Relaxed surfaces of NaTh2TlCu12Al16O48 (F23)

Miller indices refer to the conventional cell with roughly a = 14.3 Å. A slab's termination, or an adsorbate's site, needn't be the most stable one. Unless it was free, the lattice is the bulk crystal's, which may come from another functional.

A (100) slab (32 Al, 24 Cu, 2 Na, 96 O, 4 Th and 2 Tl atoms), relaxed in r2SCAN with the first 64 atoms held:
160
Lattice="10.1017 0 0 0 10.1017 0 0 0 29.9177" pbc="T T F"
O 1.582 1.589 12.647
O 3.511 3.516 12.645
O 6.591 6.586 12.645
O 8.519 8.513 12.647
O 4.163 0.885 12.775
O 0.878 4.166 12.758
O 9.224 5.936 12.758
O 5.939 9.216 12.775
Al 2.438 0 13.111
Al 7.663 0 13.111
Al 0 2.479 13.14
Al 0 7.623 13.14
Al 5.051 2.525 13.173
Al 2.483 5.051 13.203
Al 7.618 5.051 13.203
Al 5.051 7.577 13.173
O 9.214 0.894 13.63
O 5.943 4.164 13.561
O 4.159 5.938 13.561
O 0.888 9.207 13.63
O 6.597 1.543 13.705
O 8.549 3.491 13.712
O 1.553 6.611 13.712
O 3.505 8.558 13.705
Cu 0 0 14.965
Th 5.051 0 14.959
O 2.62 0.658 14.957
O 4.393 2.431 14.961
Cu 2.523 2.528 14.959
Cu 7.579 2.528 14.959
O 0.675 2.613 14.954
O 2.438 4.376 14.964
Tl 0 5.051 14.959
Cu 5.051 5.051 14.953
O 7.664 5.725 14.964
O 9.427 7.489 14.954
Cu 2.523 7.574 14.959
Cu 7.579 7.574 14.959
O 5.709 7.67 14.961
O 7.482 9.444 14.957
O 6.594 1.546 16.213
O 8.542 3.498 16.206
O 1.56 6.604 16.206
O 3.508 8.556 16.213
O 5.945 4.163 16.288
O 4.157 5.938 16.288
O 9.215 0.892 16.356
O 0.887 9.21 16.356
Al 2.526 0 16.744
Al 7.576 0 16.744
Al 0 2.568 16.715
Al 0 7.534 16.715
Al 5.051 2.613 16.806
Al 2.572 5.051 16.777
Al 7.53 5.051 16.777
Al 5.051 7.489 16.806
O 4.165 0.888 17.143
O 5.936 9.214 17.143
O 0.885 4.173 17.16
O 9.216 5.929 17.16
O 1.535 1.54 17.273
O 3.462 3.468 17.27
O 6.64 6.633 17.27
O 8.567 8.562 17.273
Cu 0 0 8.979
O 8.857 1.248 9.021
O 6.261 1.277 8.955
O 8.827 3.842 8.959
O 1.275 6.259 8.959
O 3.841 8.824 8.955
O 1.244 8.853 9.021
O 6.068 4.037 9.328
O 4.034 6.065 9.328
O 1.284 1.279 9.451
O 8.818 8.823 9.451
Al 7.462 0.183 9.643
Al 9.92 2.641 9.649
Al 0.182 7.46 9.649
Al 2.64 9.918 9.643
Al 5.178 2.448 9.656
Al 7.656 4.926 9.662
Al 2.446 5.176 9.662
Al 4.924 7.653 9.656
O 3.538 3.536 9.957
O 6.564 6.565 9.957
O 3.976 1.034 10.18
O 1.037 3.971 10.179
O 9.065 6.131 10.179
O 6.126 9.068 10.18
Cu 2.544 2.551 11.25
Th 5.051 5.051 11.294
Cu 7.558 7.55 11.25
Cu 5.051 0 11.402
O 7.64 0.7 11.402
Cu 7.579 2.528 11.443
O 9.404 2.465 11.409
O 5.718 2.59 11.442
O 7.514 4.386 11.449
Cu 0 5.051 11.407
O 2.588 5.716 11.449
O 4.384 7.512 11.442
O 0.698 7.636 11.409
Cu 2.523 7.574 11.443
O 2.462 9.402 11.402
Na 0 0 11.593
Na 5.051 5.051 18.432
Cu 5.051 0 18.499
O 7.67 0.642 18.534
O 9.475 2.39 18.539
Cu 2.524 2.524 18.54
Cu 7.606 2.504 18.474
O 5.762 2.585 18.533
O 7.58 4.343 18.513
Cu 0 5.051 18.514
O 2.522 5.758 18.513
O 4.34 7.517 18.533
Cu 2.496 7.597 18.474
Cu 7.577 7.578 18.54
O 0.626 7.711 18.539
O 2.432 9.46 18.534
Th 0 0 18.551
O 4.122 0.973 19.775
O 3.492 3.539 19.768
O 6.61 6.563 19.768
O 5.98 9.128 19.775
O 1.494 1.454 19.868
O 0.898 4.13 19.874
O 9.204 5.972 19.874
O 8.608 8.647 19.868
Al 2.482 5.018 20.227
Al 7.62 5.084 20.227
Al 4.986 2.558 20.263
Al 5.116 7.543 20.263
Al 2.654 0.108 20.444
Al 0.1 2.51 20.443
Al 10.002 7.592 20.443
Al 7.448 9.994 20.444
O 6.31 3.872 20.824
O 3.792 6.23 20.824
O 8.841 1.142 20.874
O 8.823 3.681 20.894
O 1.278 6.421 20.894
O 1.26 8.959 20.874
O 6.276 1.322 20.99
O 3.825 8.779 20.99
Cu 7.566 2.497 21.163
Cu 2.536 7.604 21.163
Cu 5.051 5.051 21.932
O 4.422 3.158 22.073
O 2.312 4.57 22.119
O 7.789 5.531 22.119
O 5.68 6.944 22.073
O 3.038 0.904 22.184
O 0.748 2.736 22.171
Cu 2.63 2.794 22.206
Th 0 5.051 22.223
Cu 7.472 7.308 22.206
O 9.354 7.366 22.171
O 7.063 9.197 22.184
Tl 5.051 0 22.345

A (100) slab (32 Al, 24 Cu, 2 Na, 96 O, 4 Th and 2 Tl atoms), relaxed in r2SCAN with the first 56 atoms held:
160
Lattice="10.1017 0 0 0 10.1017 0 0 0 28.665" pbc="T T F"
O 1.582 1.589 12.647
O 3.511 3.516 12.645
O 6.591 6.586 12.645
O 8.519 8.513 12.647
O 4.163 0.885 12.775
O 0.878 4.166 12.758
O 9.224 5.936 12.758
O 5.939 9.216 12.775
Al 2.438 0 13.111
Al 7.663 0 13.111
Al 0 2.479 13.14
Al 0 7.623 13.14
Al 5.051 2.525 13.173
Al 2.483 5.051 13.203
Al 7.618 5.051 13.203
Al 5.051 7.577 13.173
O 9.214 0.894 13.63
O 5.943 4.164 13.561
O 4.159 5.938 13.561
O 0.888 9.207 13.63
O 6.597 1.543 13.705
O 8.549 3.491 13.712
O 1.553 6.611 13.712
O 3.505 8.558 13.705
Cu 0 0 14.965
Th 5.051 0 14.959
O 2.62 0.658 14.957
O 4.393 2.431 14.961
Cu 2.523 2.528 14.959
Cu 7.579 2.528 14.959
O 0.675 2.613 14.954
O 2.438 4.376 14.964
Tl 0 5.051 14.959
Cu 5.051 5.051 14.953
O 7.664 5.725 14.964
O 9.427 7.489 14.954
Cu 2.523 7.574 14.959
Cu 7.579 7.574 14.959
O 5.709 7.67 14.961
O 7.482 9.444 14.957
O 6.594 1.546 16.213
O 8.542 3.498 16.206
O 1.56 6.604 16.206
O 3.508 8.556 16.213
O 5.945 4.163 16.288
O 4.157 5.938 16.288
O 9.215 0.892 16.356
O 0.887 9.21 16.356
Al 2.526 0 16.744
Al 7.576 0 16.744
Al 0 2.568 16.715
Al 0 7.534 16.715
Al 5.051 2.613 16.806
Al 2.572 5.051 16.777
Al 7.53 5.051 16.777
Al 5.051 7.489 16.806
Tl 5.241 9.951 6.837
Cu 2.493 2.714 7.737
Th 10.045 5.119 7.738
Cu 7.566 7.303 7.734
O 2.5 0.854 7.813
O 0.644 2.525 7.799
O 4.307 2.997 7.774
O 2.221 4.505 7.781
O 7.792 5.493 7.769
O 5.739 7.011 7.772
O 9.428 7.349 7.812
O 7.313 9.09 7.833
Cu 5.052 5.053 7.914
Cu 0.619 0.626 8.086
Cu 7.581 2.446 8.698
Cu 2.55 7.636 8.683
O 6.311 1.244 8.818
O 3.833 8.83 8.845
O 1.194 9.043 8.945
O 8.951 1.076 8.952
O 1.3 6.435 9.04
O 8.816 3.662 9.059
O 6.254 3.846 9.078
O 3.842 6.202 9.075
Al 4.971 2.424 9.45
Al 5.152 7.659 9.467
Al 7.48 9.942 9.494
Al 2.685 0.066 9.615
Al 2.441 5.014 9.599
Al 7.643 5.057 9.622
Al 10.031 7.636 9.619
Al 0.039 2.534 9.749
O 9.197 5.955 10.046
O 4.13 0.984 10.137
O 1.529 1.519 10.143
O 3.545 3.586 10.12
O 0.897 4.146 10.06
O 6.555 6.501 10.119
O 8.571 8.576 10.128
O 5.992 9.113 10.162
O 7.583 0.691 11.339
Cu 5.068 0.002 11.413
O 9.39 2.448 11.409
Cu 2.538 2.516 11.385
Cu 7.551 2.514 11.437
O 5.696 2.636 11.376
O 7.476 4.394 11.401
Th 5.043 5.046 11.412
Cu 0.002 5.062 11.416
O 2.61 5.698 11.395
O 4.4 7.446 11.373
Cu 2.535 7.569 11.425
Cu 7.572 7.584 11.378
O 0.694 7.655 11.365
O 2.525 9.398 11.352
Na 10.082 10.089 11.433
O 4.174 0.883 17.104
O 0.88 4.183 17.102
O 9.222 5.919 17.102
O 5.928 9.218 17.104
O 1.536 1.537 17.393
O 3.463 3.468 17.378
O 6.638 6.634 17.377
O 8.566 8.564 17.393
Cu 5.051 0 18.506
O 7.643 0.674 18.481
Cu 7.58 2.528 18.465
O 9.433 2.463 18.472
O 5.758 2.566 18.486
O 7.539 4.348 18.476
Cu 0 5.051 18.488
O 2.563 5.754 18.476
O 4.344 7.536 18.486
O 0.669 7.638 18.472
Cu 2.522 7.573 18.465
O 2.459 9.428 18.481
Na 5.051 5.051 18.588
Th 0 0 18.685
Cu 2.523 2.522 18.735
Cu 7.578 7.58 18.735
O 4.063 0.97 19.768
O 0.973 4.061 19.761
O 9.129 6.04 19.761
O 6.039 9.132 19.769
O 1.514 1.509 20.021
O 3.525 3.521 20.029
O 6.577 6.581 20.028
O 8.588 8.593 20.021
Al 5.164 2.543 20.217
Al 7.563 4.943 20.208
Al 2.539 5.158 20.208
Al 4.938 7.559 20.218
Al 7.463 0.187 20.272
Al 9.919 2.644 20.264
Al 0.182 7.457 20.264
Al 2.639 9.915 20.272
O 9.042 1.065 20.621
O 1.059 9.036 20.621
O 6.14 3.968 20.787
O 3.962 6.134 20.787
O 6.29 1.344 20.935
O 8.762 3.817 20.928
O 1.34 6.284 20.928
O 3.812 8.758 20.935

A (111) slab (32 Al, 24 Cu, 2 Na, 96 O, 4 Th and 2 Tl atoms), relaxed in r2SCAN with the first 83 atoms held:
160
Lattice="10.1017 0 0 -5.0508 8.7483 0 0 0 33.0401" pbc="T T F"
O 3.508 1 12.32
O 7.482 2.538 12.32
O 4.163 5.211 12.32
O -0.888 4.517 12.821
O 1.582 5.721 12.821
O -0.695 7.258 12.821
O 8.567 0.138 12.937
O 0.887 1.26 12.937
Cu 0 2.911 12.862
Th 5.051 2.916 12.858
Cu -2.53 7.293 12.862
Cu 2.53 7.293 12.862
O 5.699 7.35 12.937
O 5.936 0.62 13.394
O 2.62 3.297 13.394
O 6.597 4.831 13.394
Al 0 5.832 13.832
Al 2.526 1.458 13.889
Al 7.576 1.458 13.889
Al 5.051 5.832 13.889
O -0.887 2.29 14.393
O 3.511 6.835 14.393
O -2.624 8.371 14.393
O 4.165 1.645 14.844
O 6.594 2.785 14.844
O 4.393 4.318 14.844
Th 0 0 14.92
Cu -2.523 4.376 14.922
Cu 2.523 4.376 14.922
Cu 0 8.745 14.922
O 0.675 4.429 14.989
O -1.553 5.95 14.989
O 0.878 7.118 14.989
O 7.675 0.371 15.451
O 1.535 1.916 15.451
O 5.943 6.461 15.451
Al 0 2.965 15.968
Al -2.483 7.266 15.968
Al 2.483 7.266 15.968
Al 5.051 2.916 16.058
O -1.56 3.918 16.434
O 2.438 5.439 16.434
O -0.878 8.14 16.434
O -0.648 1.404 16.9
O 4.159 7.485 16.9
O -3.511 8.608 16.9
Cu 2.521 1.456 16.979
O 5.746 1.482 17.025
Cu 7.58 1.456 16.979
O 3.462 3.031 17.025
O 5.945 4.235 17.025
Tl 0 5.832 16.982
Cu 5.051 5.837 16.979
O 0.885 3.528 17.536
O -2.438 6.218 17.536
O 1.553 7.751 17.536
Al 0 0 18.014
Al 5.051 0.054 18.032
Al 2.572 4.347 18.032
Al 7.53 4.347 18.032
O 3.468 0.97 18.474
O 7.527 2.519 18.474
O 4.157 5.26 18.474
Cu 0 2.919 19.042
Na 5.051 2.916 19.044
O -0.885 4.542 18.97
O 1.56 5.711 18.97
O -0.675 7.244 18.97
Cu -2.523 7.289 19.042
Cu 2.523 7.289 19.042
O 8.556 0.133 19.122
O 0.888 1.272 19.122
O 5.709 7.343 19.122
O 5.938 0.569 19.609
O 2.574 3.321 19.609
O 6.64 4.858 19.609
Al 2.613 1.508 20.04
Al 7.489 1.508 20.04
Al 5.051 5.731 20.04
Al 0 5.832 20.024
O -0.888 2.295 20.568
O 3.508 6.832 20.568
O -2.62 8.37 20.568
Al 0 5.832 8.401
O 4.664 1.478 8.623
O 6.49 3.3 8.623
O 3.999 3.97 8.623
O 0.457 4.198 8.574
O -1.644 6.254 8.574
O 1.187 7.045 8.574
Cu 2.302 4.016 8.876
Cu -2.724 4.746 8.876
Cu 0.422 8.734 8.876
O 7.368 0.332 9.3
O 1.655 2.202 9.3
O 6.13 6.215 9.3
Al 5.051 2.916 9.648
Al 0.002 2.933 9.938
Al -2.512 7.28 9.938
Al 2.51 7.283 9.938
O -1.531 3.958 10.196
O 2.389 5.444 10.196
O -0.858 8.095 10.196
O -0.737 1.42 10.626
O 4.19 7.4 10.626
O -3.453 8.677 10.626
Cu 2.563 1.512 10.753
Cu 7.511 1.464 10.753
Cu 5.079 5.773 10.753
O 5.688 1.534 10.91
O 3.535 3.055 10.91
O 5.929 4.159 10.91
Na 0 5.832 11.119
O 0.899 3.528 11.398
O -2.445 6.206 11.398
O 1.546 7.763 11.398
Al 0 0 11.604
Al -2.439 4.383 11.806
Al 2.475 4.444 11.806
Al -0.035 8.669 11.806
O 4.18 1.595 21.029
O 6.63 2.823 21.029
O 4.342 4.331 21.029
Cu -2.474 4.356 21.024
Cu 2.515 4.427 21.024
Cu -0.041 8.713 21.024
O 0.651 4.441 21.184
O -1.531 5.964 21.184
O 0.88 7.092 21.184
Th 0 0 21.307
O 7.673 0.41 21.733
O 1.57 1.899 21.733
O 5.91 6.44 21.733
Al 5.051 2.916 22.02
Al 0.059 2.929 22.192
Al -2.544 7.232 22.192
Al 2.484 7.335 22.192
O -1.497 3.886 22.539
O 2.434 5.509 22.539
O -0.937 8.101 22.539
O -0.625 1.526 23.12
O 4.041 7.444 23.12
O -3.417 8.526 23.12
Cu 2.572 1.311 23.223
O 5.839 1.605 23.19
Cu 7.68 1.572 23.223
O 3.521 2.89 23.19
O 5.793 4.254 23.19
Th 0 5.832 23.168
Cu 4.9 5.865 23.223
Al 5.081 0.155 23.795
O 0.934 3.841 23.827
Al 2.644 4.27 23.795
Al 7.427 4.323 23.795
O -2.192 6.019 23.827
O 1.258 7.637 23.827
O 3.744 0.847 24.72
O 7.496 2.819 24.72
O 3.912 5.082 24.72
Tl 5.051 2.916 25.212
